Relaxed structures: HfGaAl2

In HfGaAl2, a fraction x of the Al atoms was replaced by Tl. Every composition used one cell of 12 atoms with 6 of these sites, and the atoms and the lattice relaxed.

HfGaAl2 (Fmmm), relaxed in r2SCAN (VASP):
{"group": "Fmmm", "cell": {"a": 5.486, "b": 5.491, "c": 9.01}, "sites": [["Al", "8f", 0.25, 0.25, 0.25], ["Ga", "4b", 0, 0, 0.5], ["Hf", "4a", 0, 0, 0]]}

HfGaAl2 (Fmmm), relaxed in PBEsol (GPAW):
{"group": "Fmmm", "cell": {"a": 5.49, "b": 5.495, "c": 9.003}, "sites": [["Al", "8f", 0.25, 0.25, 0.25], ["Ga", "4b", 0, 0, 0.5], ["Hf", "4a", 0, 0, 0]]}

HfGaAl2 (Fmmm), relaxed in BEEF-vdW (VASP):
{"group": "Fmmm", "cell": {"a": 5.532, "b": 5.537, "c": 9.064}, "sites": [["Al", "8f", 0.25, 0.25, 0.25], ["Ga", "4b", 0, 0, 0.5], ["Hf", "4a", 0, 0, 0]]}

Hf3Ga3Al4Tl2 (F222), relaxed in PBEsol (GPAW):
{"group": "F222", "cell": {"a": 5.582, "b": 9.288, "c": 16.773}, "sites": [["Al", "4c", 0.25, 0.25, 0.25], ["Al", "4d", 0.25, 0.25, 0.75], ["Al", "8h", 0.25, 0.25, 0.0892], ["Ga", "4b", 0, 0, 0.5], ["Ga", "8g", 0, 0, 0.1681], ["Hf", "4a", 0, 0, 0], ["Hf", "8g", 0, 0, 0.3318], ["Tl", "8h", 0.25, 0.25, 0.5812]]}

Hf3Ga3Al4Tl2 (F222), relaxed in BEEF-vdW (VASP):
{"group": "F222", "cell": {"a": 5.654, "b": 9.426, "c": 17.002}, "sites": [["Al", "4c", 0.25, 0.25, 0.25], ["Al", "4d", 0.25, 0.25, 0.75], ["Al", "8h", 0.25, 0.25, 0.091], ["Ga", "4b", 0, 0, 0.5], ["Ga", "8g", 0, 0, 0.1682], ["Hf", "4a", 0, 0, 0], ["Hf", "8g", 0, 0, 0.3311], ["Tl", "8h", 0.25, 0.25, 0.5804]]}

HfGaAlTl (F222), relaxed in r2SCAN (VASP):
{"group": "F222", "cell": {"a": 5.632, "b": 5.638, "c": 9.526}, "sites": [["Al", "4d", 0.25, 0.25, 0.75], ["Ga", "4b", 0, 0, 0.5], ["Hf", "4a", 0, 0, 0], ["Tl", "4c", 0.25, 0.25, 0.25]]}

HfGaAlTl (F222), relaxed in PBEsol (GPAW):
{"group": "F222", "cell": {"a": 5.621, "b": 5.628, "c": 9.443}, "sites": [["Al", "4d", 0.25, 0.25, 0.75], ["Ga", "4b", 0, 0, 0.5], ["Hf", "4a", 0, 0, 0], ["Tl", "4c", 0.25, 0.25, 0.25]]}

HfGaAlTl (F222), relaxed in BEEF-vdW (VASP):
{"group": "F222", "cell": {"a": 5.713, "b": 5.722, "c": 9.613}, "sites": [["Al", "4d", 0.25, 0.25, 0.75], ["Ga", "4b", 0, 0, 0.5], ["Hf", "4a", 0, 0, 0], ["Tl", "4c", 0.25, 0.25, 0.25]]}

Hf3Ga3AlTl5 (F222), relaxed in PBEsol (GPAW):
{"group": "F222", "cell": {"a": 5.78, "b": 9.66, "c": 17.356}, "sites": [["Al", "4d", 0.25, 0.25, 0.75], ["Ga", "4b", 0, 0, 0.5], ["Ga", "8g", 0, 0, 0.1679], ["Hf", "4a", 0, 0, 0], ["Hf", "8g", 0, 0, 0.3308], ["Tl", "4c", 0.25, 0.25, 0.25], ["Tl", "8h", 0.25, 0.25, 0.078], ["Tl", "8h", 0.25, 0.25, 0.5922]]}

Hf3Ga3AlTl5 (F222), relaxed in BEEF-vdW (VASP):
{"group": "F222", "cell": {"a": 5.912, "b": 9.922, "c": 17.782}, "sites": [["Al", "4c", 0.25, 0.25, 0.25], ["Ga", "4a", 0, 0, 0], ["Ga", "8g", 0, 0, 0.3325], ["Hf", "4b", 0, 0, 0.5], ["Hf", "8g", 0, 0, 0.1712], ["Tl", "4d", 0.25, 0.25, 0.75], ["Tl", "8h", 0.25, 0.25, 0.0939], ["Tl", "8h", 0.25, 0.25, 0.5767]]}

HfGaTl2 (Fmmm), relaxed in r2SCAN (VASP):
{"group": "Fmmm", "cell": {"a": 5.892, "b": 5.896, "c": 9.935}, "sites": [["Ga", "4b", 0, 0, 0.5], ["Hf", "4a", 0, 0, 0], ["Tl", "8f", 0.25, 0.25, 0.25]]}

HfGaTl2 (Fmmm), relaxed in PBEsol (GPAW):
{"group": "Fmmm", "cell": {"a": 5.861, "b": 5.871, "c": 9.746}, "sites": [["Ga", "4b", 0, 0, 0.5], ["Hf", "4a", 0, 0, 0], ["Tl", "8f", 0.25, 0.25, 0.25]]}

HfGaTl2 (Fmmm), relaxed in BEEF-vdW (VASP):
{"group": "Fmmm", "cell": {"a": 6.024, "b": 6.029, "c": 10.058}, "sites": [["Ga", "4b", 0, 0, 0.5], ["Hf", "4a", 0, 0, 0], ["Tl", "8f", 0.25, 0.25, 0.25]]}
